Relaxed point defects in SiO2 (P6222)

Each is one defect in a periodic cell, named by the atoms that it adds and removes. Nearby atoms may have rearranged, and its site needn't be the most stable one. Unless it was free, the lattice is the bulk crystal's, which may come from another functional.

One interstitial H atom (HO48Si24, charge +1), loosely relaxed in r2SCAN:
73
Lattice="-5.0597 -8.7637 0 -10.1195 0 0 0 0 -11.0805" pbc="T T T"
Si -5.193 -4.475 -10.991
Si -10.098 -4.229 -11.004
O -8.74 -7.623 -10.428
O -13.568 -7.853 -10.325
O -6.159 -3.464 -10.182
O -10.904 -3.105 -10.158
O -6.541 -0.84 -10.167
O -1.761 -0.622 -10.101
O -9.183 -5.062 -9.96
O -4.409 -5.388 -9.88
Si -13.921 -6.722 -9.257
Si -8.911 -6.5 -9.283
Si -6.342 -2.156 -9.251
Si -1.277 -1.892 -9.24
O -7.533 -6.413 -8.419
H -5.068 -8.537 -8.339
O -5.075 -7.46 -8.336
O -10.13 -6.904 -8.305
O -7.671 -2.349 -8.34
O -5.044 -1.949 -8.316
O -10.122 -1.274 -8.344
O -12.738 -6.424 -8.234
O -2.427 -2.39 -8.237
Si -6.347 -6.74 -7.407
Si -3.772 -2.181 -7.352
Si -8.908 -1.943 -7.401
Si -11.386 -6.595 -7.34
O -5.733 -5.412 -6.776
O -9.461 -3.24 -6.645
O -11.163 -5.222 -6.533
O -3.977 -3.501 -6.45
O -3.581 -0.883 -6.411
O -8.527 -0.753 -6.387
O -6.697 -7.88 -6.345
O -11.579 -7.827 -6.323
Si -4.911 -4.547 -5.658
Si -10.249 -4.24 -5.637
Si -7.751 -8.733 -5.424
Si -7.42 -0.051 -5.418
O -3.998 -5.561 -4.804
O -9.174 -5.11 -4.795
O -6.475 -1.179 -4.764
O -5.945 -3.759 -4.701
O -11.196 -3.385 -4.653
O -8.704 -7.703 -4.634
O -1.834 -0.867 -4.399
O -13.25 -7.992 -4.264
Si -8.885 -6.338 -3.774
Si -6.218 -2.445 -3.789
Si -13.819 -6.621 -3.617
Si -1.291 -2.169 -3.606
O -7.527 -6.038 -2.955
O -7.515 -2.699 -2.868
O -4.929 -2.154 -2.859
O -10.005 -1.816 -2.895
O -5.052 -6.934 -2.798
O -10.115 -6.512 -2.747
O -12.71 -6.007 -2.612
O -2.362 -2.628 -2.482
Si -6.382 -6.586 -1.955
Si -8.764 -2.249 -1.954
Si -11.385 -6.389 -1.764
Si -3.779 -2.371 -1.746
O -6.893 -7.937 -1.222
O -11.612 -7.81 -1.019
O -9.174 -3.509 -1.028
O -8.357 -0.996 -1.017
O -6.069 -5.451 -0.843
O -4.131 -3.64 -0.797
O -3.666 -1.045 -0.82
O -11.136 -5.24 -0.646
Si -7.802 -8.688 -0.12
Si -7.469 -0.009 -0.112

One interstitial H atom (HO48Si24, charge -1), loosely relaxed in r2SCAN:
73
Lattice="-5.0597 -8.7637 0 -10.1195 0 0 0 0 -11.0805" pbc="T T T"
Si -10.164 -4.318 -11.074
Si -7.475 -0.156 -11.061
O -6.479 -1.334 -10.546
O -8.618 -7.639 -10.365
O -3.819 -5.429 -10.362
O -11.178 -3.307 -10.318
H -5.065 -7.334 -10.093
O -9.242 -5.098 -9.998
O -5.815 -3.777 -9.964
O -1.763 -0.781 -9.974
O -13.083 -8.156 -9.781
Si -13.982 -6.784 -9.333
Si -6.237 -2.362 -9.325
Si -8.823 -6.477 -9.248
Si -1.34 -2.149 -9.223
O -7.435 -6.253 -8.45
O -12.601 -6.181 -8.434
O -7.57 -2.553 -8.425
O -10.119 -1.881 -8.372
O -5.042 -1.804 -8.377
O -10.008 -6.901 -8.239
O -2.527 -2.602 -8.22
O -4.807 -6.747 -7.917
Si -11.397 -6.505 -7.464
Si -8.816 -2.17 -7.47
Si -6.295 -6.632 -7.354
Si -3.866 -2.282 -7.37
O -6.749 -8.023 -6.632
O -4.353 -3.603 -6.579
O -8.488 -0.852 -6.602
O -11.044 -5.208 -6.529
O -9.114 -3.399 -6.456
O -11.677 -7.744 -6.438
O -3.571 -1.095 -6.31
O -6.272 -5.446 -6.224
Si -7.706 -8.76 -5.565
Si -12.612 -8.749 -5.613
Si -10.161 -4.271 -5.576
Si -5.173 -4.497 -5.51
O -8.636 -7.665 -4.827
O -11.161 -3.271 -4.775
O -6.618 -0.996 -4.759
O -4.113 -5.38 -4.662
O -13.551 -7.934 -4.579
O -9.317 -5.132 -4.491
O -5.983 -3.539 -4.493
O -1.738 -0.746 -4.452
Si -13.88 -6.625 -3.695
Si -8.884 -6.495 -3.739
Si -6.282 -2.166 -3.706
Si -1.306 -2.103 -3.687
O -7.543 -6.231 -2.874
O -10.073 -1.816 -2.861
O -4.969 -1.733 -2.869
O -5.018 -6.978 -2.751
O -12.603 -6.221 -2.789
O -10.072 -6.962 -2.747
O -2.477 -2.555 -2.666
O -7.519 -2.413 -2.7
Si -6.344 -6.687 -1.879
Si -11.36 -6.62 -1.828
Si -3.834 -2.241 -1.831
Si -8.861 -2.139 -1.845
O -6.771 -8.057 -1.13
O -4.318 -3.582 -1.092
O -11.712 -7.933 -0.972
O -9.2 -3.462 -0.976
O -11.017 -5.366 -0.872
O -8.646 -0.871 -0.868
O -6.062 -5.502 -0.826
O -3.576 -1.076 -0.746
Si -7.696 -8.756 -0.002
Si -4.979 -4.599 -0.009

B in place of one Si atom (BO48Si23, charge +1, atomic moments summing to 1.8 μB), loosely relaxed in r2SCAN:
72
Lattice="-5.0597 -8.7637 0 -10.1195 0 0 0 0 -11.0805" pbc="T T T"
B -7.59 -0.003 -11.073
Si -10.117 -4.38 -11.048
O -13.498 -7.933 -10.236
O -8.55 -7.842 -10.178
O -4.165 -5.386 -10.186
O -5.962 -3.379 -10.198
O -1.559 -0.919 -10.173
O -6.749 -0.816 -10.209
O -9.134 -5.265 -10.133
O -11.097 -3.495 -10.129
Si -13.831 -6.644 -9.277
Si -6.411 -2.122 -9.283
Si -8.764 -6.555 -9.232
Si -1.353 -2.207 -9.226
O -12.497 -6.268 -8.458
O -7.755 -2.497 -8.473
O -7.397 -6.231 -8.441
O -2.725 -2.527 -8.444
O -4.894 -7.036 -8.251
O -9.948 -6.888 -8.186
O -10.297 -1.88 -8.169
O -5.232 -1.745 -8.25
Si -11.312 -6.563 -7.392
Si -6.225 -6.632 -7.412
Si -8.922 -2.188 -7.387
Si -3.904 -2.149 -7.413
O -6.65 -7.877 -6.488
O -11.703 -7.825 -6.466
O -5.944 -5.361 -6.464
O -11.106 -5.241 -6.485
O -9.107 -3.493 -6.452
O -4.175 -3.433 -6.481
O -8.514 -0.912 -6.49
O -3.488 -0.912 -6.473
Si -12.641 -8.759 -5.54
Si -10.116 -4.376 -5.545
Si -5.055 -4.392 -5.536
Si -2.538 -0.006 -5.54
O -8.542 -7.861 -4.602
O -13.579 -7.842 -4.597
O -9.246 -5.347 -4.603
O -4.051 -5.26 -4.614
O -6.048 -3.51 -4.613
O -11.006 -3.414 -4.612
O -6.651 -0.931 -4.608
O -1.591 -0.9 -4.593
Si -8.957 -6.623 -3.666
Si -3.857 -6.569 -3.69
Si -6.256 -2.199 -3.694
Si -11.285 -2.141 -3.666
O -5.227 -6.883 -2.902
O -4.893 -1.879 -2.894
O -10.282 -7.031 -2.818
O -9.958 -1.736 -2.826
O -12.799 -6.259 -2.619
O -7.777 -6.233 -2.641
O -7.439 -2.507 -2.626
O -2.342 -2.534 -2.635
Si -6.409 -6.561 -1.853
Si -11.469 -6.641 -1.799
Si -3.712 -2.213 -1.846
Si -8.771 -2.119 -1.805
O -6.62 -7.857 -0.917
O -11.011 -5.388 -0.882
O -6.04 -5.278 -0.94
O -4.082 -3.501 -0.943
O -9.232 -3.373 -0.888
O -3.499 -0.924 -0.901
O -8.421 -0.827 -0.867
O -11.81 -7.926 -0.838
Si -5.063 -4.387 -0.022
Si -2.527 -0.002 -0.001

B in place of one Si atom (BO48Si23, atomic moments summing to 0.9 μB), loosely relaxed in r2SCAN:
72
Lattice="-5.0597 -8.7637 0 -10.1195 0 0 0 0 -11.0805" pbc="T T T"
Si -10.12 -4.375 -11.05
B -7.576 -0.004 -11.073
O -13.494 -7.973 -10.205
O -8.549 -7.834 -10.177
O -4.163 -5.406 -10.204
O -5.936 -3.399 -10.175
O -1.57 -0.921 -10.169
O -6.72 -0.839 -10.245
O -9.137 -5.254 -10.119
O -11.111 -3.503 -10.12
Si -13.822 -6.671 -9.304
Si -6.411 -2.114 -9.308
Si -8.761 -6.547 -9.226
Si -1.362 -2.212 -9.221
O -12.487 -6.267 -8.478
O -7.755 -2.502 -8.489
O -7.388 -6.232 -8.441
O -2.736 -2.528 -8.438
O -4.88 -7.021 -8.245
O -9.936 -6.883 -8.17
O -10.305 -1.884 -8.165
O -5.246 -1.747 -8.24
Si -11.32 -6.566 -7.399
Si -6.209 -6.627 -7.411
Si -8.914 -2.194 -7.404
Si -3.917 -2.143 -7.407
O -6.643 -7.876 -6.493
O -11.709 -7.828 -6.469
O -11.119 -5.244 -6.486
O -9.107 -3.508 -6.479
O -4.182 -3.416 -6.456
O -8.52 -0.925 -6.483
O -3.486 -0.9 -6.478
O -5.942 -5.361 -6.45
Si -10.119 -4.373 -5.559
Si -7.596 -8.761 -5.542
Si -5.057 -4.39 -5.522
Si -7.585 -0.002 -5.541
O -13.575 -7.84 -4.595
O -8.538 -7.848 -4.607
O -9.245 -5.338 -4.615
O -4.046 -5.257 -4.604
O -6.06 -3.524 -4.592
O -11.006 -3.399 -4.635
O -6.655 -0.942 -4.61
O -1.598 -0.891 -4.585
Si -8.97 -6.613 -3.67
Si -3.851 -6.57 -3.678
Si -6.266 -2.204 -3.679
Si -11.281 -2.14 -3.67
O -5.24 -6.88 -2.914
O -4.887 -1.885 -2.901
O -10.297 -7.017 -2.836
O -9.954 -1.746 -2.831
O -12.809 -6.26 -2.595
O -7.789 -6.23 -2.639
O -7.44 -2.503 -2.606
O -2.339 -2.54 -2.641
Si -6.415 -6.55 -1.855
Si -11.469 -6.654 -1.776
Si -3.708 -2.218 -1.849
Si -8.773 -2.1 -1.781
O -6.044 -5.263 -0.955
O -11.785 -7.948 -0.855
O -6.624 -7.846 -0.914
O -10.996 -5.384 -0.886
O -4.077 -3.506 -0.948
O -9.235 -3.357 -0.87
O -3.49 -0.924 -0.909
O -8.442 -0.789 -0.882
Si -7.589 -8.763 -0.002
Si -5.055 -4.393 -0.017

B in place of one Si atom (BO48Si23, charge +2, atomic moments summing to 2.7 μB), loosely relaxed in r2SCAN:
72
Lattice="-5.0597 -8.7637 0 -10.1195 0 0 0 0 -11.0805" pbc="T T T"
B -7.591 0 -11.074
Si -10.117 -4.379 -11.044
O -13.499 -7.924 -10.243
O -8.543 -7.839 -10.18
O -4.172 -5.382 -10.182
O -5.962 -3.379 -10.198
O -1.553 -0.918 -10.171
O -6.753 -0.828 -10.226
O -9.133 -5.262 -10.127
O -11.1 -3.498 -10.123
Si -13.83 -6.639 -9.281
Si -6.418 -2.125 -9.287
Si -8.758 -6.551 -9.231
Si -1.358 -2.208 -9.223
O -12.487 -6.269 -8.47
O -7.766 -2.496 -8.482
O -2.74 -2.521 -8.455
O -7.387 -6.235 -8.444
O -4.882 -7.036 -8.244
O -9.939 -6.888 -8.181
O -10.308 -1.886 -8.158
O -5.25 -1.74 -8.245
Si -11.311 -6.564 -7.396
Si -6.219 -6.64 -7.41
Si -8.926 -2.19 -7.388
Si -3.912 -2.143 -7.417
O -6.653 -7.883 -6.491
O -11.706 -7.82 -6.464
O -5.937 -5.372 -6.458
O -11.103 -5.239 -6.492
O -9.101 -3.497 -6.453
O -4.187 -3.429 -6.487
O -8.513 -0.915 -6.489
O -3.491 -0.913 -6.473
Si -12.641 -8.761 -5.539
Si -10.113 -4.376 -5.545
Si -5.055 -4.392 -5.536
Si -2.54 -0.008 -5.539
O -8.545 -7.866 -4.6
O -13.577 -7.835 -4.6
O -9.252 -5.354 -4.605
O -4.044 -5.253 -4.613
O -6.048 -3.513 -4.61
O -10.998 -3.408 -4.614
O -6.653 -0.934 -4.608
O -1.592 -0.896 -4.589
Si -8.964 -6.629 -3.666
Si -3.856 -6.565 -3.688
Si -6.254 -2.199 -3.691
Si -11.279 -2.136 -3.666
O -5.234 -6.874 -2.909
O -4.883 -1.883 -2.902
O -10.295 -7.032 -2.823
O -9.944 -1.735 -2.832
O -12.808 -6.258 -2.607
O -7.789 -6.237 -2.637
O -7.429 -2.508 -2.617
O -2.33 -2.535 -2.63
Si -6.416 -6.556 -1.856
Si -11.471 -6.636 -1.794
Si -3.706 -2.218 -1.849
Si -8.767 -2.125 -1.801
O -6.618 -7.853 -0.918
O -11.006 -5.384 -0.882
O -6.041 -5.274 -0.946
O -4.083 -3.503 -0.947
O -9.233 -3.372 -0.883
O -3.49 -0.927 -0.904
O -8.419 -0.837 -0.853
O -11.812 -7.919 -0.833
Si -5.064 -4.386 -0.022
Si -2.52 -0.004 -0.001

B in place of one Si atom (BO96Si47, charge -1), relaxed in r2SCAN:
144
Lattice="10.1195 8.7637 0 -10.1195 8.7637 0 0 8.7637 11.0805" pbc="T T T"
Si 0.009 4.343 0.002
Si -5.063 4.41 0.004
B -7.586 8.759 -0.001
Si -2.513 8.762 0
Si 2.531 8.762 -0.001
Si 7.575 8.762 -0.001
O -6.715 7.915 0.835
O 0.942 3.39 0.887
O -0.93 5.264 0.938
O 4.121 5.292 0.911
O -1.562 7.829 0.905
O 3.482 7.848 0.918
O -8.452 9.581 0.865
O -3.446 9.673 0.941
O 1.58 9.677 0.916
O 6.625 9.687 0.912
O -4.099 12.233 0.938
O 0.946 12.234 0.907
O 6.002 12.25 0.931
O -0.961 14.05 0.944
O 4.121 14.111 0.905
O -1.61 16.61 0.935
Si -1.274 6.55 1.841
Si 3.798 6.565 1.836
Si -8.803 10.83 1.76
Si 1.265 10.961 1.834
Si 6.338 10.969 1.843
Si 3.748 15.448 1.757
Si -3.784 10.952 1.858
Si -1.276 15.335 1.859
O -2.562 6.207 2.744
O 2.522 6.21 2.75
O -5.092 6.991 2.729
O -7.587 11.291 2.739
O 2.54 11.314 2.75
O 7.624 11.312 2.748
O 2.527 15.004 2.737
O 0.035 19.298 2.733
O -0.018 6.922 2.779
O 5.053 6.939 2.77
O -5.035 10.594 2.799
O 0.008 10.59 2.767
O 5.079 10.603 2.778
O -2.516 11.323 2.78
O -2.545 14.968 2.781
O -0.026 15.696 2.801
Si -3.842 6.586 3.656
Si 1.264 6.572 3.684
Si -1.253 10.95 3.701
Si 8.905 10.938 3.659
Si -6.336 10.951 3.679
Si 3.798 10.954 3.685
Si -3.805 15.342 3.703
Si 1.277 15.342 3.679
O 0.967 5.3 4.621
O -3.476 7.838 4.606
O 1.583 7.857 4.596
O -6.643 9.687 4.633
O -1.578 9.669 4.619
O 3.479 9.669 4.598
O -6.034 12.241 4.603
O -0.921 12.222 4.627
O 4.095 12.226 4.619
O 9.216 12.222 4.593
O -4.137 14.071 4.631
O 0.976 14.052 4.605
O 5.966 14.068 4.594
O -3.478 16.624 4.62
O 1.585 16.606 4.631
O -1.579 18.452 4.614
Si -2.528 8.746 5.537
Si 2.531 8.762 5.531
Si -10.099 13.144 5.539
Si -5.092 13.145 5.54
Si 0.034 13.144 5.539
Si 5.042 13.144 5.539
Si -2.528 17.543 5.542
Si 2.531 17.527 5.547
O 1.584 9.682 6.447
O -4.138 12.219 6.449
O -6.642 16.604 6.445
O -1.58 7.837 6.466
O -3.479 9.666 6.457
O 0.975 12.236 6.475
O 5.964 12.22 6.485
O -6.034 14.05 6.477
O -0.921 14.067 6.452
O 4.096 14.064 6.458
O 9.216 14.067 6.485
O -1.579 16.62 6.46
O 3.48 16.621 6.48
O -3.477 18.45 6.472
O 1.582 18.431 6.482
O 0.966 20.988 6.459
Si -3.807 10.946 7.375
Si 1.275 10.946 7.4
Si -6.335 15.342 7.4
Si -1.253 15.339 7.378
Si 3.799 15.336 7.393
Si 8.905 15.351 7.42
Si -3.844 19.702 7.423
Si 1.262 19.716 7.394
O 0.034 6.992 8.346
O -0.029 10.591 8.276
O -2.547 11.32 8.298
O 2.524 11.283 8.343
O -7.585 15.005 8.342
O -2.514 14.965 8.3
O 2.54 14.976 8.328
O 7.624 14.976 8.331
O -5.033 15.697 8.279
O 0.009 15.7 8.311
O 5.08 15.687 8.3
O -5.094 19.298 8.349
O 5.051 19.348 8.306
O -0.02 19.365 8.3
O -2.564 20.079 8.335
O 2.52 20.077 8.33
Si -1.278 10.952 9.219
Si -3.783 15.337 9.221
Si 1.266 15.327 9.244
Si 6.337 15.319 9.235
Si -1.276 19.737 9.237
Si 3.796 19.722 9.242
Si 3.745 10.837 9.322
Si -8.805 15.459 9.32
O -1.612 9.678 10.144
O -0.963 12.239 10.132
O 5.998 14.035 10.144
O -4.1 14.055 10.14
O -3.446 16.615 10.14
O -0.932 21.024 10.14
O 4.119 12.172 10.177
O 0.946 14.053 10.169
O 1.58 16.61 10.163
O 6.625 16.599 10.168
O -8.461 16.706 10.221
O -6.716 18.366 10.239
O 3.482 18.439 10.161
O -1.563 18.459 10.174
O 4.121 20.995 10.167
O 0.942 22.895 10.187
Si -5.065 21.876 11.073
Si 0.009 21.944 11.074

Ge in place of one O atom (GeO47Si24), loosely relaxed in r2SCAN:
72
Lattice="-5.0597 -8.7637 0 -10.1195 0 0 0 0 -11.0805" pbc="T T T"
Si -2.56 -0.074 -11.04
O -3.85 -5.325 -10.441
O -1.766 -1.341 -10.412
O -6.284 -1.107 -10.397
O -9.141 -5.545 -10.302
O -12.667 -7.615 -10.193
O -11.092 -3.797 -10.009
O -8.486 -8.061 -9.902
O -5.804 -3.636 -9.933
Si -13.6 -6.533 -9.409
Si -11.495 -2.419 -9.265
Si -8.949 -6.684 -9.164
Si -6.22 -2.237 -9.235
Ge -5.388 -7.821 -8.892
O -7.658 -2.413 -8.514
O -10.316 -6.966 -8.362
O -2.644 -2.651 -8.295
O -10.238 -1.96 -8.342
O -7.884 -6.143 -8.066
O -12.728 -5.985 -8.14
O -5.134 -1.799 -8.122
Si -8.87 -2.101 -7.493
Si -11.416 -6.435 -7.305
Si -6.459 -6.443 -7.311
Si -3.784 -2.102 -7.285
O -5.942 -5.036 -6.668
O -8.593 -0.678 -6.74
O -3.292 -0.731 -6.572
O -10.882 -5.156 -6.472
O -9.025 -3.272 -6.391
O -11.771 -7.642 -6.282
O -4.083 -3.22 -6.151
O -6.632 -7.504 -6.069
Si -12.757 -8.711 -5.581
Si -9.89 -4.32 -5.506
Si -5.094 -4.309 -5.501
Si -7.503 -8.706 -5.436
O -8.854 -5.34 -4.777
O -6.837 -1.05 -4.774
O -4.222 -5.384 -4.664
O -1.465 -0.995 -4.696
O -13.739 -7.952 -4.547
O -6.123 -3.567 -4.493
O -8.501 -7.991 -4.38
O -10.771 -3.505 -4.408
Si -8.883 -6.569 -3.71
Si -4.005 -6.644 -3.676
Si -6.432 -2.193 -3.701
Si -11.307 -2.183 -3.633
O -10.406 -6.682 -3.209
O -5.101 -1.746 -2.901
O -5.359 -6.96 -2.848
O -2.56 -2.504 -2.835
O -7.644 -2.454 -2.661
O -12.94 -6.296 -2.626
O -10.177 -1.698 -2.575
O -7.876 -6.261 -2.472
Si -11.476 -6.609 -2.012
Si -3.837 -2.046 -1.943
Si -6.457 -6.54 -1.737
Si -8.893 -2.118 -1.684
O -11.479 -8.078 -1.313
O -3.506 -0.681 -1.129
O -11.065 -5.409 -1.008
O -5.969 -5.207 -0.962
O -4.189 -3.241 -0.915
O -9.262 -3.436 -0.813
O -8.489 -0.875 -0.713
O -6.623 -7.743 -0.648
Si -7.218 -0.048 -0.108
Si -10.137 -4.539 -0.008
Si -4.952 -4.35 -0.031

Ge in place of one O atom (GeO47Si24, charge -2), loosely relaxed in r2SCAN:
72
Lattice="-5.0597 -8.7637 0 -10.1195 0 0 0 0 -11.0805" pbc="T T T"
Si -10.108 -4.578 -11.077
Si -7.365 -8.681 -10.812
O -13.042 -7.393 -10.492
O -1.652 -1.415 -10.433
O -9.043 -5.465 -10.249
O -4.028 -5.09 -10.209
O -6.047 -3.376 -10.217
O -6.571 -0.819 -10.056
O -11.094 -3.848 -10.032
O -8.605 -8.014 -9.909
Si -3.869 -6.547 -9.42
Si -11.262 -2.411 -9.285
Si -6.163 -2.128 -9.203
Si -9 -6.656 -9.125
Ge -5.638 -7.875 -8.927
O -9.798 -2.131 -8.633
O -10.498 -6.863 -8.527
O -4.757 -1.847 -8.457
O -12.98 -6.123 -8.153
O -2.233 -2.558 -8.088
O -7.273 -2.452 -8.068
O -8.117 -6.182 -7.848
Si -11.616 -6.528 -7.415
Si -8.745 -2.241 -7.424
Si -3.597 -2.089 -7.359
Si -6.55 -6.507 -7.348
O -5.94 -5.093 -6.674
O -11.815 -7.851 -6.475
O -9.177 -3.495 -6.503
O -3.328 -0.708 -6.544
O -11.13 -5.311 -6.444
O -8.651 -0.961 -6.434
O -4.067 -3.233 -6.319
O -6.747 -7.403 -5.944
Si -10.071 -4.457 -5.573
Si -5.057 -4.295 -5.592
Si -7.693 -0.016 -5.54
Si -7.526 -8.688 -5.404
O -9.033 -5.451 -4.82
O -4.108 -5.283 -4.71
O -1.474 -1.005 -4.707
O -13.673 -7.858 -4.587
O -6.002 -3.461 -4.552
O -6.751 -0.939 -4.597
O -10.9 -3.558 -4.49
O -8.541 -8.081 -4.286
Si -8.932 -6.623 -3.704
Si -3.961 -6.557 -3.726
Si -11.253 -2.196 -3.668
Si -6.26 -2.146 -3.632
O -10.43 -6.782 -3.142
O -5.366 -6.827 -2.991
O -4.912 -1.698 -2.871
O -9.941 -1.787 -2.804
O -2.389 -2.422 -2.684
O -12.935 -6.282 -2.605
O -7.877 -6.152 -2.568
O -7.426 -2.51 -2.551
Si -11.501 -6.682 -1.951
Si -6.457 -6.498 -1.832
Si -3.694 -1.955 -1.799
Si -8.797 -2.199 -1.732
O -11.554 -8.161 -1.279
O -5.961 -5.189 -1.021
O -4.145 -3.267 -0.958
O -6.619 -7.8 -0.929
O -11.019 -5.52 -0.945
O -9.289 -3.5 -0.902
O -3.411 -0.68 -0.887
O -8.528 -0.963 -0.718
Si -12.475 -8.731 -0.058
Si -5.037 -4.265 -0.054

N in place of one O atom (NO47Si24, charge -1), relaxed in r2SCAN:
72
Lattice="-5.0597 -8.7637 0 -10.1195 0 0 0 0 -11.0805" pbc="T T T"
Si -12.537 -8.744 -11.065
Si -10.056 -4.367 -11.078
Si -7.508 -8.749 -11.037
O -3.895 -5.479 -10.417
O -6.55 -1.132 -10.396
O -9.115 -5.442 -10.331
O -1.514 -1.069 -10.285
O -8.429 -7.956 -9.977
O -10.993 -3.603 -9.999
O -5.817 -3.643 -9.987
O -13.379 -7.98 -9.946
Si -6.277 -2.268 -9.28
Si -8.946 -6.617 -9.216
Si -3.917 -6.641 -9.224
Si -11.367 -2.239 -9.206
O -10.398 -6.93 -8.562
N -5.39 -6.881 -8.611
O -7.613 -2.549 -8.411
O -2.568 -2.483 -8.311
O -5.102 -1.745 -8.297
O -10.143 -1.842 -8.236
O -12.876 -6.155 -8.146
O -7.956 -6.154 -8.041
Si -6.471 -6.596 -7.446
Si -11.476 -6.468 -7.441
Si -3.858 -2.216 -7.377
Si -8.798 -2.122 -7.396
O -10.939 -5.138 -6.67
O -4.232 -3.578 -6.602
O -8.389 -0.781 -6.598
O -6.797 -7.918 -6.51
O -11.622 -7.653 -6.33
O -6.131 -5.418 -6.334
O -9.056 -3.312 -6.327
O -3.574 -1.048 -6.302
Si -5.106 -4.464 -5.57
Si -10.011 -4.386 -5.583
Si -12.577 -8.691 -5.542
Si -2.533 -0.091 -5.506
O -9.093 -5.45 -4.785
O -4.063 -5.32 -4.662
O -1.483 -1.047 -4.719
O -6.608 -0.929 -4.659
O -5.938 -3.479 -4.583
O -13.567 -7.891 -4.545
O -10.952 -3.605 -4.51
O -8.439 -7.998 -4.417
Si -8.897 -6.631 -3.696
Si -3.868 -6.59 -3.685
Si -11.349 -2.263 -3.693
Si -6.31 -2.19 -3.695
O -10.303 -6.883 -2.938
O -5.256 -6.912 -2.921
O -7.615 -2.537 -2.8
O -2.563 -2.539 -2.827
O -10.15 -1.843 -2.698
O -5.089 -1.805 -2.714
O -12.836 -6.238 -2.602
O -7.777 -6.189 -2.609
Si -11.43 -6.49 -1.844
Si -6.386 -6.502 -1.835
Si -8.825 -2.101 -1.817
Si -3.773 -2.12 -1.835
O -10.987 -5.129 -1.084
O -8.455 -0.724 -1.058
O -5.928 -5.173 -1.044
O -3.403 -0.785 -1.003
O -11.581 -7.711 -0.797
O -6.589 -7.733 -0.811
O -4.047 -3.342 -0.825
O -9.11 -3.286 -0.749
Si -4.919 -4.436 -0.003

N in place of one O atom (NO47Si24, charge +1, atomic moments summing to 1.4 μB), loosely relaxed in r2SCAN:
72
Lattice="-5.0597 -8.7637 0 -10.1195 0 0 0 0 -11.0805" pbc="T T T"
O -8.542 -7.85 -10.163
O -9.194 -5.291 -10.168
O -4.093 -5.313 -10.206
O -11.076 -3.451 -10.18
O -6.604 -0.969 -10.195
O -13.543 -7.901 -10.149
O -5.993 -3.527 -10.107
O -1.575 -0.884 -10.137
Si -13.767 -6.562 -9.338
Si -8.895 -6.576 -9.268
Si -6.313 -2.219 -9.224
Si -1.261 -2.184 -9.241
O -10.13 -6.941 -8.311
N -5.068 -6.847 -8.321
O -12.638 -6.196 -8.285
O -7.623 -6.196 -8.322
O -7.588 -2.558 -8.311
O -2.522 -2.561 -8.318
O -10.114 -1.816 -8.319
O -5.056 -1.834 -8.303
Si -8.854 -2.19 -7.391
Si -3.783 -2.198 -7.394
Si -11.359 -6.575 -7.346
Si -6.469 -6.53 -7.287
O -11.705 -7.852 -6.453
O -11.063 -5.287 -6.451
O -6.006 -5.254 -6.466
O -9.165 -3.464 -6.463
O -4.085 -3.484 -6.471
O -8.545 -0.896 -6.484
O -3.477 -0.921 -6.466
O -6.663 -7.844 -6.427
Si -10.106 -4.374 -5.531
Si -5.025 -4.356 -5.515
Si -7.597 -0.009 -5.536
Si -2.559 -0.03 -5.506
O -13.615 -7.86 -4.629
O -8.564 -7.862 -4.613
O -9.145 -5.303 -4.639
O -4.109 -5.318 -4.629
O -11.058 -3.474 -4.606
O -5.984 -3.459 -4.607
O -6.649 -0.92 -4.619
O -1.581 -0.922 -4.613
Si -13.922 -6.592 -3.692
Si -8.863 -6.572 -3.693
Si -11.384 -2.2 -3.685
Si -6.323 -2.183 -3.684
O -10.131 -6.916 -2.774
O -5.073 -6.949 -2.78
O -12.668 -6.227 -2.761
O -7.596 -6.221 -2.774
O -7.587 -2.568 -2.772
O -2.538 -2.564 -2.775
O -10.122 -1.822 -2.768
O -5.063 -1.803 -2.763
Si -6.331 -6.578 -1.855
Si -8.859 -2.21 -1.858
Si -3.795 -2.179 -1.852
Si -11.395 -6.577 -1.848
O -11.684 -7.867 -0.927
O -6.628 -7.839 -0.905
O -11.11 -5.306 -0.905
O -6.016 -5.295 -0.934
O -9.179 -3.494 -0.948
O -4.122 -3.453 -0.921
O -8.541 -0.937 -0.923
O -3.465 -0.911 -0.924
Si -7.584 -8.761 -0.003
Si -10.141 -4.378 -0.019
Si -5.076 -4.372 -0.03
Si -7.545 -0.06 -0.033
